Relaxed structures: KHBr2

In KHBr2, a fraction x of the K atoms was replaced by Cs. Every composition used one cell of 8 atoms with 2 of these sites, and the atoms and the lattice relaxed.

KHBr2 (I4/mcm), relaxed in r2SCAN (VASP):
{"group": "I4/mcm", "cell": {"a": 7.359, "c": 8.171}, "sites": [["Br", "8h", 0.1636, 0.3364, 0], ["H", "4d", 0, 0.5, 0], ["K", "4a", 0, 0, 0.25]]}

KHBr2 (I4/mcm), relaxed in vdW-DF3-opt2 (Quantum ESPRESSO):
{"group": "I4/mcm", "cell": {"a": 7.299, "c": 7.947}, "sites": [["Br", "8h", 0.1661, 0.3339, 0], ["H", "4d", 0, 0.5, 0], ["K", "4a", 0, 0, 0.25]]}

KHBr2 (I4/mcm), relaxed in AM05 (ABINIT):
{"group": "I4/mcm", "cell": {"a": 7.411, "c": 8.481}, "sites": [["Br", "8h", 0.1628, 0.3372, 0], ["H", "4d", 0, 0.5, 0], ["K", "4a", 0, 0, 0.25]]}

KHBr2 (I4/mcm), relaxed in SCAN (VASP):
{"group": "I4/mcm", "cell": {"a": 7.324, "c": 8.115}, "sites": [["Br", "8h", 0.1642, 0.3358, 0], ["H", "4d", 0, 0.5, 0], ["K", "4a", 0, 0, 0.25]]}

KHBr2 (I4/mcm), relaxed in HSE12s (VASP):
{"group": "I4/mcm", "cell": {"a": 7.386, "c": 8.36}, "sites": [["Br", "8h", 0.1619, 0.3381, 0], ["H", "4d", 0, 0.5, 0], ["K", "4a", 0, 0, 0.25]]}

KHBr2 (I4/mcm), relaxed in WC (SIESTA):
{"group": "I4/mcm", "cell": {"a": 7.257, "c": 8.299}, "sites": [["Br", "8h", 0.167, 0.333, 0], ["H", "4d", 0, 0.5, 0], ["K", "4a", 0, 0, 0.25]]}

CsKH2Br4 (I422), relaxed in r2SCAN (VASP):
{"group": "I422", "cell": {"a": 7.596, "c": 8.853}, "sites": [["Br", "8j", 0.1586, 0.3414, 0.75], ["Cs", "2b", 0, 0, 0.5], ["H", "4d", 0, 0.5, 0.25], ["K", "2a", 0, 0, 0]]}

CsKH2Br4 (I422), relaxed in PBEsol (VASP):
{"group": "I422", "cell": {"a": 7.48, "c": 8.836}, "sites": [["Br", "8j", 0.1614, 0.3386, 0.75], ["Cs", "2b", 0, 0, 0.5], ["H", "4d", 0, 0.5, 0.25], ["K", "2a", 0, 0, 0]]}

CsKH2Br4 (I422), relaxed in vdW-DF3-opt2 (Quantum ESPRESSO):
{"group": "I422", "cell": {"a": 7.526, "c": 8.6}, "sites": [["Br", "8j", 0.1612, 0.3388, 0.75], ["Cs", "2b", 0, 0, 0.5], ["H", "4d", 0, 0.5, 0.25], ["K", "2a", 0, 0, 0]]}

CsKH2Br4 (I422), relaxed in AM05 (ABINIT):
{"group": "I422", "cell": {"a": 7.646, "c": 9.073}, "sites": [["Br", "8j", 0.1579, 0.3421, 0.75], ["Cs", "2b", 0, 0, 0.5], ["H", "4d", 0, 0.5, 0.25], ["K", "2a", 0, 0, 0]]}

CsKH2Br4 (I422), relaxed in SCAN (VASP):
{"group": "I422", "cell": {"a": 7.56, "c": 8.811}, "sites": [["Br", "8j", 0.1592, 0.3408, 0.75], ["Cs", "2b", 0, 0, 0.5], ["H", "4d", 0, 0.5, 0.25], ["K", "2a", 0, 0, 0]]}

CsKH2Br4 (I422), relaxed in HSE12s (VASP):
{"group": "I422", "cell": {"a": 7.619, "c": 8.988}, "sites": [["Br", "8j", 0.157, 0.343, 0.75], ["Cs", "2b", 0, 0, 0.5], ["H", "4d", 0, 0.5, 0.25], ["K", "2a", 0, 0, 0]]}

CsKH2Br4 (I422), relaxed in WC (SIESTA):
{"group": "I422", "cell": {"a": 7.431, "c": 8.935}, "sites": [["Br", "8j", 0.1632, 0.3368, 0.75], ["Cs", "2b", 0, 0, 0.5], ["H", "4d", 0, 0.5, 0.25], ["K", "2a", 0, 0, 0]]}

CsHBr2 (I4/mcm), relaxed in r2SCAN (VASP):
{"group": "I4/mcm", "cell": {"a": 7.757, "c": 9.301}, "sites": [["Br", "8h", 0.1553, 0.3447, 0], ["Cs", "4a", 0, 0, 0.25], ["H", "4d", 0, 0.5, 0]]}

CsHBr2 (I4/mcm), relaxed in vdW-DF3-opt2 (Quantum ESPRESSO):
{"group": "I4/mcm", "cell": {"a": 7.675, "c": 9.053}, "sites": [["Br", "8h", 0.1582, 0.3418, 0], ["Cs", "4a", 0, 0, 0.25], ["H", "4d", 0, 0.5, 0]]}

CsHBr2 (I4/mcm), relaxed in SCAN (VASP):
{"group": "I4/mcm", "cell": {"a": 7.709, "c": 9.27}, "sites": [["Br", "8h", 0.1562, 0.3438, 0], ["Cs", "4a", 0, 0, 0.25], ["H", "4d", 0, 0.5, 0]]}
